Relaxed point defects in Sn2CdZnO6 (Ibca)

Each is one defect in a periodic cell, named by the atoms that it adds and removes. Nearby atoms may have rearranged, and its site needn't be the most stable one. Unless it was free, the lattice is the bulk crystal's, which may come from another functional.

One O vacancy (Cd8O47Sn16Zn8, charge +2), loosely relaxed in r2SCAN:
79
Lattice="-9.8377 0 0 0 -9.9339 0 0 0 10.1556" pbc="T T T"
Cd -2.476 -4.638 0.017
Cd -7.339 -0.278 0.004
Zn -4.884 -7.545 0.198
Zn -0.015 -2.462 0.285
O -8.447 -3.714 1.146
O -0.981 -8.316 1.243
O -3.679 -6.18 1.192
O -5.912 -1.497 1.234
O -1.468 -1.21 1.224
O -6.402 -8.507 1.257
O -8.672 -6.502 1.328
O -3.861 -3.324 1.279
O -3.786 -8.805 1.645
O -8.661 -1.077 1.708
O -1.186 -3.841 1.759
Sn -7.384 -2.523 2.447
Sn -5.23 -9.932 2.541
Sn -2.496 -7.45 2.51
Sn -0.36 -0.014 2.538
Sn -9.506 -4.954 2.554
Sn -4.437 -4.854 2.566
Sn -2.438 -2.423 2.569
Sn -7.527 -7.582 2.671
O -6.329 -4.382 2.807
O -1.207 -6.061 3.307
O -3.728 -1.039 3.397
O -8.74 -8.926 3.496
O -1.517 -8.686 3.822
O -5.956 -8.415 3.846
O -3.951 -6.486 3.793
O -8.763 -3.428 3.803
O -0.989 -1.567 3.842
O -6.344 -1.41 3.837
O -8.412 -6.256 3.932
O -3.527 -3.638 3.932
Zn -0.043 -7.511 4.833
Zn -4.853 -2.358 4.889
Cd -7.348 -4.654 5.049
Cd -7.299 -9.719 5.126
Cd -2.468 -5.277 5.08
Cd -2.379 -0.292 5.123
Zn -9.815 -2.494 5.423
Zn -4.915 -7.441 5.456
O -3.398 -8.696 6.295
O -8.791 -8.412 6.343
O -1.02 -6.521 6.323
O -6.44 -6.173 6.347
O -1.508 -3.744 6.304
O -5.925 -3.42 6.288
O -8.32 -1.258 6.303
O -3.855 -1.525 6.364
O -6.017 -8.781 6.792
O -3.808 -6.098 6.769
O -8.7 -3.863 6.783
O -1.093 -1.145 6.803
Sn -4.547 -9.929 7.62
Sn -7.388 -7.455 7.624
Sn -2.448 -7.439 7.599
Sn -5.254 -4.958 7.628
Sn -0.357 -4.963 7.62
Sn -7.379 -2.493 7.625
Sn -2.431 -2.482 7.64
Sn -9.463 -0.011 7.628
O -1.093 -8.777 8.435
O -6.021 -1.138 8.443
O -8.758 -6.134 8.485
O -3.796 -3.817 8.465
O -8.306 -8.713 8.949
O -3.872 -8.385 8.876
O -1.548 -6.174 8.933
O -6.416 -3.744 8.926
O -1.014 -3.416 8.914
O -8.795 -1.546 8.91
O -3.383 -1.21 8.939
O -5.957 -6.5 8.975
Zn -0.011 -7.47 9.777
Zn -4.886 -2.448 9.788
Cd -2.394 -9.604 10.127
Cd -7.438 -5.258 10.119

One O vacancy (Cd8O47Sn16Zn8, charge +1, atomic moments summing to 0.7 μB), loosely relaxed in r2SCAN:
79
Lattice="-9.8377 0 0 0 -9.9339 0 0 0 10.1556" pbc="T T T"
Cd -2.478 -4.645 0.021
Cd -7.337 -0.276 0.004
Zn -4.885 -7.555 0.215
Zn -0.018 -2.458 0.288
O -8.457 -3.714 1.14
O -6.388 -8.539 1.249
O -0.98 -8.325 1.244
O -3.668 -6.193 1.184
O -5.914 -1.515 1.231
O -1.467 -1.213 1.231
O -8.708 -6.499 1.317
O -3.869 -3.34 1.278
O -3.769 -8.821 1.65
O -8.661 -1.078 1.7
O -1.196 -3.846 1.758
Sn -7.39 -2.523 2.448
Sn -2.491 -7.451 2.51
Sn -5.227 -0.009 2.536
Sn -0.342 -0.004 2.539
Sn -9.513 -4.952 2.555
Sn -4.476 -4.882 2.559
Sn -2.446 -2.436 2.57
Sn -7.473 -7.522 2.664
O -6.353 -4.36 2.828
O -1.21 -6.064 3.318
O -3.727 -1.052 3.404
O -8.713 -8.89 3.467
O -1.503 -8.688 3.826
O -3.943 -6.502 3.796
O -8.781 -3.417 3.805
O -0.99 -1.561 3.84
O -6.347 -1.41 3.842
O -5.928 -8.433 3.851
O -8.432 -6.235 3.941
O -3.545 -3.655 3.924
Zn -0.038 -7.495 4.824
Zn -4.854 -2.361 4.881
Cd -7.347 -4.647 5.041
Cd -7.303 -9.708 5.11
Cd -2.474 -5.279 5.074
Cd -2.382 -0.292 5.119
Zn -4.915 -7.446 5.442
Zn -9.817 -2.491 5.417
O -3.397 -8.698 6.298
O -8.792 -8.408 6.34
O -1.021 -6.518 6.329
O -6.439 -6.173 6.339
O -1.513 -3.745 6.305
O -5.926 -3.417 6.29
O -8.318 -1.25 6.304
O -3.857 -1.526 6.365
O -6.019 -8.782 6.793
O -3.808 -6.1 6.771
O -8.705 -3.853 6.777
O -1.095 -1.143 6.804
Sn -4.549 -9.927 7.623
Sn -7.386 -7.449 7.622
Sn -2.448 -7.441 7.602
Sn -5.261 -4.961 7.627
Sn -0.35 -4.962 7.621
Sn -7.379 -2.494 7.624
Sn -2.434 -2.48 7.64
Sn -9.465 -0.004 7.627
O -1.092 -8.773 8.441
O -6.021 -1.14 8.443
O -8.746 -6.121 8.487
O -3.798 -3.818 8.463
O -8.308 -8.707 8.946
O -3.872 -8.385 8.88
O -1.543 -6.173 8.933
O -6.423 -3.749 8.926
O -1.017 -3.414 8.913
O -8.796 -1.543 8.907
O -3.385 -1.211 8.941
O -5.95 -6.505 8.972
Zn -9.836 -7.454 9.8
Zn -4.891 -2.456 9.796
Cd -2.39 -9.606 10.129
Cd -7.413 -5.271 10.15

One Zn vacancy (Cd8O48Sn16Zn7, charge -2), loosely relaxed in r2SCAN:
79
Lattice="-9.8377 0 0 0 -9.9339 0 0 0 10.1556" pbc="T T T"
Cd -2.476 -9.594 0.002
Cd -7.358 -5.305 -0.001
Cd -2.445 -4.622 0.038
Cd -7.389 -0.345 0.038
Zn -4.918 -7.451 0.346
Zn 0.001 -2.484 0.348
O -6.408 -8.711 1.217
O -1.014 -8.369 1.198
O -8.82 -6.531 1.198
O -3.428 -6.19 1.217
O -8.267 -3.772 1.245
O -1.568 -1.195 1.245
O -3.899 -3.407 1.267
O -5.936 -1.559 1.266
O -3.823 -8.795 1.685
O -6.012 -6.105 1.684
O -1.056 -3.751 1.662
O -8.779 -1.216 1.662
Sn -0.368 -9.913 2.521
Sn -7.398 -7.452 2.509
Sn -2.436 -7.45 2.509
Sn -9.468 -4.987 2.521
Sn -5.275 -9.917 2.563
Sn -4.559 -4.983 2.563
Sn -7.39 -2.483 2.563
Sn -2.445 -2.484 2.563
O -8.607 -8.924 3.188
O -1.229 -5.975 3.186
O -6.002 -3.8 3.399
O -3.834 -1.17 3.399
O -1.635 -8.824 3.707
O -8.2 -6.076 3.705
O -5.936 -8.365 3.837
O -3.899 -6.535 3.836
O -8.824 -3.391 3.842
O -1.01 -1.577 3.841
O -3.365 -3.777 3.863
O -6.471 -1.188 3.861
Zn -4.918 -2.483 4.735
Cd -7.502 -9.514 5.043
Cd -2.334 -5.386 5.043
Cd -7.406 -4.654 5.093
Cd -2.429 -0.312 5.092
Zn -4.917 -7.45 5.418
Zn -9.837 -2.483 5.42
O -3.385 -8.712 6.331
O -6.449 -6.189 6.329
O -1.522 -3.733 6.296
O -5.937 -3.413 6.326
O -3.899 -1.554 6.325
O -8.314 -1.234 6.296
O -8.78 -8.418 6.458
O -1.056 -6.481 6.457
O -6.02 -8.794 6.777
O -3.813 -6.105 6.776
O -8.726 -3.832 6.807
O -1.109 -1.135 6.805
Sn -9.475 -9.921 7.642
Sn -4.564 -9.925 7.611
Sn -7.394 -7.47 7.639
Sn -2.44 -7.43 7.639
Sn -5.27 -4.976 7.611
Sn -0.361 -4.979 7.643
Sn -7.375 -2.477 7.608
Sn -2.46 -2.489 7.608
O -1.13 -8.814 8.468
O -8.705 -6.088 8.467
O -3.802 -3.834 8.46
O -6.033 -1.133 8.459
O -3.907 -8.372 8.905
O -5.927 -6.529 8.904
O -6.428 -3.743 8.918
O -1.022 -3.405 8.902
O -8.813 -1.563 8.903
O -3.405 -1.224 8.919
O -8.319 -8.703 9.021
O -1.515 -6.198 9.021
Zn -9.835 -7.451 9.832
Zn -4.917 -2.484 9.828

One Sn vacancy (Cd8O48Sn15Zn8, charge -4), loosely relaxed in r2SCAN:
79
Lattice="-9.8377 0 0 0 -9.9339 0 0 0 10.1556" pbc="T T T"
Cd -7.354 -5.314 0.043
Cd -2.423 -4.598 0.014
Cd -2.536 -9.599 0.084
Cd -7.256 -0.315 0.113
Zn -9.786 -2.453 0.377
Zn -4.949 -7.553 0.455
O -6.667 -8.408 0.957
O -6.14 -1.913 1.051
O -0.955 -8.402 1.235
O -8.87 -6.476 1.24
O -3.347 -6.109 1.24
O -8.374 -3.769 1.246
O -3.866 -3.403 1.247
O -1.496 -1.222 1.23
O -3.783 -8.699 1.634
O -6.008 -6.033 1.701
O -1.136 -3.797 1.735
O -8.727 -1.144 1.715
Sn -2.496 -7.49 2.522
Sn -7.327 -7.446 2.55
Sn -9.513 -4.968 2.54
Sn -4.522 -4.968 2.541
Sn -7.328 -2.491 2.531
Sn -0.332 -0.001 2.54
Sn -2.496 -2.446 2.558
O -1.134 -6.139 3.347
O -8.727 -8.792 3.365
O -6.01 -3.906 3.377
O -3.78 -1.234 3.446
O -3.864 -6.533 3.834
O -8.373 -6.166 3.833
O -3.349 -3.825 3.842
O -8.872 -3.459 3.839
O -0.957 -1.533 3.846
O -1.493 -8.713 3.851
O -6.14 -8.024 4.03
O -6.665 -1.53 4.123
Zn -4.947 -2.38 4.626
Zn -9.784 -7.482 4.703
Cd -7.256 -9.622 4.967
Cd -7.354 -4.62 5.038
Cd -2.535 -0.334 4.998
Cd -2.423 -5.337 5.065
Zn -4.935 -7.401 5.388
Zn -9.788 -2.447 5.379
O -3.373 -8.709 6.296
O -8.794 -8.382 6.317
O -0.995 -6.534 6.332
O -1.525 -3.763 6.328
O -5.913 -3.415 6.335
O -8.317 -1.179 6.333
O -6.483 -6.143 6.357
O -3.893 -1.558 6.369
O -6.008 -8.794 6.809
O -3.805 -6.106 6.778
O -8.728 -3.811 6.775
O -1.117 -1.129 6.774
Sn -7.359 -7.472 7.63
Sn -2.454 -7.462 7.622
Sn -5.286 -4.967 7.618
Sn -0.337 -4.967 7.619
Sn -7.359 -2.463 7.605
Sn -2.454 -2.471 7.614
Sn -9.469 -0.001 7.619
Sn -4.54 0 7.618
O -6.007 -1.143 8.427
O -1.117 -8.805 8.463
O -8.726 -6.124 8.46
O -3.806 -3.827 8.458
O -8.316 -8.755 8.903
O -3.894 -8.375 8.867
O -5.912 -6.52 8.9
O -1.524 -6.171 8.908
O -6.485 -3.793 8.879
O -0.996 -3.4 8.904
O -8.792 -1.553 8.921
O -3.372 -1.224 8.94
Zn -4.936 -2.535 9.847
Zn -9.788 -7.487 9.856

One Sn vacancy (Cd8O48Sn15Zn8, charge -3, atomic moments summing to 0.9 μB), loosely relaxed in r2SCAN:
79
Lattice="-9.8377 0 0 0 -9.9339 0 0 0 10.1556" pbc="T T T"
Cd -7.364 -5.313 0.034
Cd -2.433 -4.622 0.008
Cd -2.529 -9.598 0.074
Cd -7.249 -0.316 0.097
Zn -4.951 -7.54 0.444
Zn -9.778 -2.464 0.355
O -6.63 -8.424 0.972
O -6.12 -1.904 1.054
O -0.975 -8.396 1.245
O -8.866 -6.488 1.248
O -3.378 -6.16 1.227
O -8.372 -3.766 1.243
O -1.494 -1.22 1.221
O -3.865 -3.426 1.25
O -3.79 -8.715 1.683
O -6.021 -6.033 1.705
O -1.139 -3.816 1.724
O -8.722 -1.141 1.708
Sn -2.47 -7.476 2.544
Sn -9.503 -4.968 2.539
Sn -4.542 -4.966 2.539
Sn -7.327 -2.484 2.526
Sn -2.469 -2.46 2.534
Sn -0.324 0 2.539
Sn -7.33 -7.452 2.552
O -8.72 -8.797 3.376
O -1.14 -6.117 3.359
O -6.019 -3.899 3.381
O -3.798 -1.23 3.405
O -3.869 -6.506 3.835
O -8.37 -6.17 3.836
O -8.862 -3.443 3.831
O -0.979 -1.538 3.834
O -1.49 -8.713 3.859
O -3.383 -3.769 3.864
O -6.117 -8.042 4.022
O -6.61 -1.507 4.105
Zn -9.779 -7.471 4.725
Zn -4.943 -2.408 4.652
Cd -7.25 -9.622 4.985
Cd -7.367 -4.623 5.047
Cd -2.525 -0.333 5.009
Cd -2.433 -5.314 5.073
Zn -4.94 -7.396 5.406
Zn -9.795 -2.449 5.38
O -3.377 -8.715 6.304
O -8.788 -8.38 6.321
O -1.003 -6.531 6.33
O -1.528 -3.763 6.326
O -5.913 -3.413 6.326
O -3.889 -1.559 6.348
O -8.311 -1.176 6.314
O -6.486 -6.142 6.36
O -6.006 -8.787 6.811
O -3.809 -6.109 6.776
O -8.735 -3.803 6.769
O -1.111 -1.133 6.769
Sn -9.467 -9.933 7.617
Sn -7.36 -7.47 7.638
Sn -2.454 -7.462 7.623
Sn -5.287 -4.968 7.618
Sn -0.337 -4.967 7.619
Sn -7.363 -2.463 7.597
Sn -2.453 -2.473 7.616
Sn -4.544 0 7.619
O -6.006 -1.148 8.421
O -1.114 -8.804 8.464
O -8.731 -6.126 8.462
O -3.81 -3.825 8.46
O -8.314 -8.755 8.913
O -3.892 -8.375 8.889
O -5.912 -6.521 8.908
O -1.525 -6.174 8.91
O -6.49 -3.795 8.87
O -1.004 -3.405 8.906
O -8.791 -1.552 8.91
O -3.376 -1.218 8.932
Zn -4.941 -2.542 9.829
Zn -9.791 -7.485 9.854

One interstitial O atom (Cd8O49Sn16Zn8, charge -2), loosely relaxed in r2SCAN:
81
Lattice="-9.8377 0 0 0 -9.9339 0 0 0 10.1556" pbc="T T T"
Cd -2.531 -9.541 0.047
Cd -2.477 -4.623 0.059
Cd -7.444 -0.355 0.113
Zn -4.962 -7.424 0.353
Zn -9.813 -2.476 0.411
O -8.845 -8.816 1.021
O -6.266 -8.714 1.175
O -1.342 -8.13 1.244
O -8.985 -6.311 1.224
O -1.524 -1.132 1.242
O -3.53 -6.14 1.262
O -8.283 -3.753 1.293
O -3.926 -3.364 1.267
O -5.959 -1.57 1.311
O -6.156 -6.115 1.715
O -1.132 -3.766 1.719
O -3.798 -8.817 1.826
O -8.8 -1.316 1.867
Sn -7.608 -7.596 2.335
Sn -0.28 -9.748 2.367
Sn -4.666 -4.953 2.539
Sn -5.29 -9.922 2.582
Sn -2.567 -7.385 2.625
Sn -9.531 -4.928 2.589
Sn -7.387 -2.504 2.62
Sn -2.453 -2.424 2.574
O -1.209 -6.009 3.431
O -3.828 -1.14 3.428
O -6.072 -3.85 3.452
O -8.761 -8.837 3.585
O -1.517 -8.663 3.838
O -6.008 -8.394 3.795
O -8.37 -6.236 3.787
O -3.438 -3.741 3.839
O -1.045 -1.547 3.844
O -3.993 -6.48 3.882
O -8.851 -3.443 3.918
O -6.421 -1.253 3.916
Zn -0.015 -7.453 4.753
Zn -4.906 -2.482 4.785
Cd -7.375 -9.617 5.112
Cd -2.504 -5.246 5.128
Cd -7.434 -4.708 5.091
Cd -2.413 -0.306 5.065
Zn -4.971 -7.47 5.369
Zn -0.036 -2.451 5.394
O -3.331 -8.728 6.341
O -8.846 -8.35 6.318
O -1.028 -6.501 6.347
O -6.424 -6.177 6.301
O -1.492 -3.721 6.345
O -5.946 -3.426 6.347
O -3.872 -1.557 6.35
O -8.333 -1.264 6.319
O -5.951 -8.769 6.698
O -3.806 -6.105 6.804
O -1.11 -1.107 6.827
O -8.692 -3.894 6.863
Sn -9.45 -9.93 7.632
Sn -4.557 -9.928 7.619
Sn -7.362 -7.446 7.571
Sn -2.435 -7.447 7.642
Sn -5.262 -4.959 7.636
Sn -0.355 -4.986 7.672
Sn -7.383 -2.491 7.653
Sn -2.435 -2.464 7.659
O -1.034 -8.753 8.521
O -8.758 -6.21 8.488
O -3.8 -3.804 8.469
O -6.001 -1.163 8.46
O -8.032 -8.924 8.68
O -3.916 -8.35 8.903
O -5.944 -6.502 8.894
O -1.58 -6.135 8.929
O -8.822 -1.602 8.936
O -3.383 -1.188 8.944
O -6.43 -3.752 8.954
O -1.02 -3.408 8.951
Zn -4.941 -2.453 9.851
Zn -0.001 -7.534 9.969
Cd -7.426 -5.292 10.153

One interstitial O atom (Cd8O49Sn16Zn8, charge -1, atomic moments summing to 0.9 μB), loosely relaxed in r2SCAN:
81
Lattice="-9.8377 0 0 0 -9.9339 0 0 0 10.1556" pbc="T T T"
Cd -2.512 -9.564 0.034
Cd -7.413 -5.293 0.005
Cd -2.478 -4.622 0.045
Cd -7.437 -0.36 0.077
Zn -4.967 -7.436 0.358
Zn -9.816 -2.481 0.387
O -8.938 -8.814 1.019
O -6.37 -8.722 1.197
O -8.951 -6.367 1.243
O -1.516 -1.155 1.239
O -1.263 -8.207 1.265
O -3.493 -6.149 1.264
O -8.3 -3.753 1.285
O -3.926 -3.377 1.268
O -5.952 -1.561 1.296
O -6.126 -6.126 1.716
O -1.129 -3.773 1.717
O -3.829 -8.782 1.77
O -8.75 -1.258 1.825
Sn -7.563 -7.542 2.425
Sn -0.322 -9.843 2.472
Sn -4.643 -4.96 2.543
Sn -5.29 -9.924 2.573
Sn -2.553 -7.396 2.619
Sn -9.529 -4.931 2.586
Sn -7.375 -2.505 2.601
Sn -2.464 -2.438 2.561
O -1.198 -6.03 3.42
O -6.064 -3.852 3.437
O -3.814 -1.123 3.407
O -8.771 -8.823 3.565
O -6.005 -8.388 3.793
O -8.372 -6.211 3.819
O -3.431 -3.734 3.845
O -1.03 -1.532 3.83
O -1.54 -8.671 3.85
O -3.979 -6.49 3.88
O -8.845 -3.425 3.898
O -6.417 -1.248 3.902
Zn -0.021 -7.446 4.774
Zn -4.911 -2.48 4.785
Cd -7.372 -9.618 5.111
Cd -2.499 -5.252 5.126
Cd -7.423 -4.68 5.099
Cd -2.431 -0.316 5.078
Zn -4.956 -7.459 5.393
Zn -0.019 -2.455 5.405
O -3.343 -8.727 6.348
O -8.842 -8.352 6.319
O -6.425 -6.174 6.305
O -1.489 -3.719 6.332
O -3.883 -1.557 6.347
O -8.332 -1.255 6.318
O -1.033 -6.501 6.356
O -5.944 -3.418 6.351
O -5.964 -8.769 6.708
O -3.805 -6.105 6.807
O -1.113 -1.11 6.816
O -8.691 -3.884 6.859
Sn -9.456 -9.929 7.623
Sn -4.562 -9.927 7.624
Sn -7.361 -7.447 7.576
Sn -2.448 -7.446 7.648
Sn -5.263 -4.958 7.639
Sn -2.441 -2.469 7.649
Sn -0.354 -4.977 7.664
Sn -7.381 -2.486 7.65
O -1.045 -8.759 8.517
O -8.753 -6.193 8.489
O -3.798 -3.811 8.465
O -6.017 -1.147 8.467
O -8.091 -8.879 8.725
O -3.917 -8.357 8.918
O -5.945 -6.509 8.901
O -1.559 -6.153 8.944
O -1.021 -3.408 8.944
O -8.827 -1.59 8.935
O -3.391 -1.199 8.941
O -6.428 -3.746 8.957
Zn -4.935 -2.46 9.844
Zn -0.019 -7.477 9.891

One interstitial Cd atom (Cd9O48Sn16Zn8, charge +2), loosely relaxed in r2SCAN:
81
Lattice="-9.8377 0 0 0 -9.9339 0 0 0 10.1556" pbc="T T T"
Cd -7.376 -5.286 0.03
Cd -2.509 -4.662 0.03
Zn -5.057 -7.604 0.201
Zn -0.005 -2.507 0.327
O -0.505 -8.755 0.882
O -6.572 -8.794 1.244
O -5.989 -1.703 1.162
O -1.506 -1.309 1.215
O -8.848 -6.455 1.336
O -8.311 -3.752 1.281
O -3.887 -3.451 1.256
O -3.973 -8.972 1.403
O -3.33 -6.298 1.628
Cd -1.223 -6.915 1.693
O -5.944 -6.191 1.681
O -8.693 -1.169 1.731
O -1.115 -3.935 1.785
Sn -5.33 -0.237 2.378
Sn -7.398 -7.454 2.491
Sn -0.333 -0.037 2.492
Sn -4.608 -4.877 2.578
Sn -7.393 -2.48 2.566
Sn -2.419 -2.509 2.558
Sn -9.359 -4.837 2.712
Sn -3.635 -7.816 3.024
O -3.779 -1.138 3.318
O -8.793 -8.728 3.44
O -6.052 -3.782 3.396
O -1.855 -8.642 3.454
O -5.522 -8.501 3.672
O -0.85 -5.998 3.688
O -0.988 -1.494 3.833
O -6.441 -1.201 3.824
O -8.062 -6.158 3.875
O -3.391 -3.719 3.878
O -8.765 -3.316 3.933
O -4.213 -6.28 4.155
Zn -9.658 -7.268 4.844
Zn -4.862 -2.459 4.787
Cd -7.301 -9.565 5.038
Cd -2.414 -5.273 5.112
Cd -2.396 -0.282 5.057
Cd -7.303 -4.563 5.151
Zn -9.821 -2.468 5.47
Zn -4.915 -7.35 5.714
O -3.341 -8.662 6.265
O -8.747 -8.33 6.271
O -1.486 -3.738 6.35
O -3.841 -1.52 6.304
O -8.25 -1.2 6.275
O -0.985 -6.483 6.444
O -6.415 -6.113 6.389
O -5.869 -3.363 6.37
O -5.98 -8.767 6.724
O -1.074 -1.149 6.734
O -8.69 -3.827 6.833
O -3.753 -6.054 6.906
Sn -9.429 -0.023 7.535
Sn -7.339 -7.435 7.594
Sn -2.419 -7.435 7.647
Sn -7.346 -2.463 7.624
Sn -2.424 -2.468 7.624
Sn -4.523 -0.004 7.587
Sn -5.244 -4.92 7.681
Sn -0.328 -4.938 7.688
O -1.056 -8.805 8.328
O -6.001 -1.112 8.443
O -8.705 -6.138 8.491
O -3.784 -3.784 8.503
O -8.202 -8.791 8.799
O -3.862 -8.392 8.866
O -5.943 -6.536 8.932
O -6.435 -3.746 8.947
O -8.838 -1.586 8.863
O -3.364 -1.202 8.907
O -1.025 -3.431 8.959
O -1.499 -6.236 9.071
Zn -9.678 -7.588 9.558
Zn -4.887 -2.482 9.769
Cd -2.335 -9.632 10.096
Cd -7.453 -0.402 10.13

One interstitial Zn atom (Cd8O48Sn16Zn9, charge +2), relaxed in r2SCAN:
81
Lattice="-9.8377 0 0 0 -9.9339 0 0 0 10.1556" pbc="T T T"
Cd -7.366 -5.295 0.024
Zn -4.927 -7.455 0.33
Zn -9.833 -2.485 0.326
O -3.408 -6.141 1.144
O -0.946 -8.395 1.158
O -8.326 -3.735 1.218
O -5.952 -1.61 1.194
O -1.526 -1.205 1.226
O -6.49 -8.755 1.282
O -8.817 -6.515 1.269
O -3.894 -3.387 1.252
O -3.826 -8.74 1.666
O -6.011 -6.146 1.722
O -1.117 -3.833 1.725
O -8.714 -1.119 1.709
Sn -2.279 -7.332 2.286
Sn -5.295 -0.092 2.415
Sn -7.401 -7.447 2.537
Sn -9.45 -4.941 2.537
Sn -4.568 -4.945 2.509
Sn -7.396 -2.489 2.532
Sn -2.459 -2.478 2.53
Sn -0.362 -0.015 2.524
O -8.801 -8.755 3.434
O -1.044 -6.127 3.362
O -6.036 -3.824 3.355
O -3.775 -1.048 3.388
O -1.749 -8.739 3.724
O -3.811 -6.544 3.754
O -3.418 -3.731 3.843
O -8.817 -3.407 3.826
O -0.969 -1.577 3.808
O -6.434 -1.206 3.798
O -5.796 -8.418 3.887
O -8.264 -6.18 3.87
Zn -3.75 -8.525 4.175
Zn -4.923 -2.489 4.747
Zn -9.761 -7.394 4.784
Cd -2.457 -5.303 5.047
Cd -7.367 -9.615 5.078
Cd -7.365 -4.582 5.072
Cd -2.274 -0.525 5.186
Zn -9.791 -2.538 5.443
Zn -5.191 -7.275 5.656
O -3.388 -8.756 6.168
O -1.029 -6.546 6.292
O -1.543 -3.789 6.315
O -5.924 -3.402 6.339
O -3.885 -1.575 6.323
O -8.304 -1.223 6.302
O -8.801 -8.385 6.352
O -6.576 -6.109 6.415
O -3.882 -6.143 6.735
O -6.036 -8.752 6.8
O -8.733 -3.838 6.782
O -1.053 -1.243 6.84
Sn -2.467 -7.466 7.565
Sn -0.362 -4.98 7.614
Sn -7.386 -2.493 7.621
Sn -2.46 -2.532 7.647
Sn -9.47 -0.021 7.626
Sn -4.58 -0.035 7.589
Sn -7.425 -7.459 7.692
Sn -5.291 -4.948 7.661
O -1.15 -8.832 8.375
O -6.057 -1.126 8.424
O -8.753 -6.104 8.501
O -3.8 -3.862 8.468
O -3.895 -8.407 8.813
O -5.936 -6.547 8.939
O -1.552 -6.204 8.886
O -6.438 -3.743 8.942
O -0.998 -3.421 8.908
O -8.821 -1.574 8.905
O -3.423 -1.251 8.917
O -8.359 -8.727 8.966
Zn -9.825 -7.431 9.775
Zn -4.912 -2.498 9.804
Cd -2.463 -9.621 10.104
Cd -2.425 -4.598 10.142
Cd -7.395 -0.356 10.136

One interstitial Sn atom (Cd8O48Sn17Zn8, charge +4), loosely relaxed in r2SCAN:
81
Lattice="-9.8377 0 0 0 -9.9339 0 0 0 10.1556" pbc="T T T"
Cd -7.38 -5.318 0.033
Zn -4.931 -7.44 0.337
Zn -9.837 -2.501 0.318
O -0.925 -8.394 1.085
O -3.394 -6.136 1.102
O -6.013 -1.725 1.138
O -8.319 -3.741 1.223
O -1.558 -1.165 1.249
O -6.55 -8.784 1.303
O -8.86 -6.498 1.3
O -3.878 -3.352 1.278
O -3.911 -8.729 1.733
O -5.987 -6.171 1.732
O -1.11 -3.812 1.738
O -8.722 -1.138 1.716
Sn -2.038 -7.127 2.167
Sn -5.403 -0.221 2.278
Sn -7.434 -7.431 2.528
Sn -4.58 -4.909 2.49
Sn -0.343 -0.009 2.503
Sn -9.409 -4.887 2.561
Sn -7.428 -2.515 2.558
Sn -2.431 -2.458 2.555
O -8.816 -8.738 3.444
O -0.987 -6.02 3.432
O -6.045 -3.829 3.376
O -3.799 -0.808 3.45
O -1.735 -8.649 3.618
O -3.678 -6.551 3.66
O -0.994 -1.524 3.822
O -6.434 -1.207 3.773
Sn -3.759 -8.587 3.885
O -8.232 -6.167 3.884
O -3.45 -3.66 3.86
O -8.819 -3.381 3.862
O -5.792 -8.36 3.955
Zn -9.675 -7.342 4.848
Zn -4.96 -2.503 4.822
Cd -7.38 -9.636 5.079
Cd -2.485 -5.263 5.07
Cd -7.349 -4.595 5.103
Cd -2.158 -0.505 5.308
Zn -9.772 -2.563 5.485
Zn -5.228 -7.34 5.789
O -3.429 -8.7 5.95
O -1.028 -6.539 6.279
O -1.54 -3.793 6.325
O -3.859 -1.549 6.328
O -8.283 -1.236 6.317
O -8.781 -8.392 6.364
O -5.919 -3.409 6.366
O -6.594 -6.126 6.462
O -3.893 -6.156 6.72
O -6.057 -8.818 6.848
O -8.73 -3.863 6.786
O -1.007 -1.306 6.889
Sn -2.46 -7.46 7.524
Sn -0.358 -4.99 7.622
Sn -7.404 -2.528 7.645
Sn -4.614 -0.101 7.622
Sn -9.453 -0.037 7.631
Sn -7.434 -7.479 7.729
Sn -5.3 -4.973 7.68
Sn -2.453 -2.554 7.669
O -1.183 -8.86 8.29
O -8.757 -6.116 8.519
O -3.806 -3.882 8.469
O -6.065 -1.187 8.472
O -3.877 -8.441 8.733
O -1.565 -6.219 8.88
O -6.452 -3.792 8.948
O -0.99 -3.437 8.916
O -8.835 -1.598 8.91
O -3.425 -1.277 8.938
O -8.395 -8.738 8.985
O -5.929 -6.586 8.966
Zn -9.832 -7.419 9.721
Zn -4.924 -2.556 9.767
Cd -2.458 -9.611 10.069
Cd -2.42 -4.568 10.131
Cd -7.443 -0.381 10.122
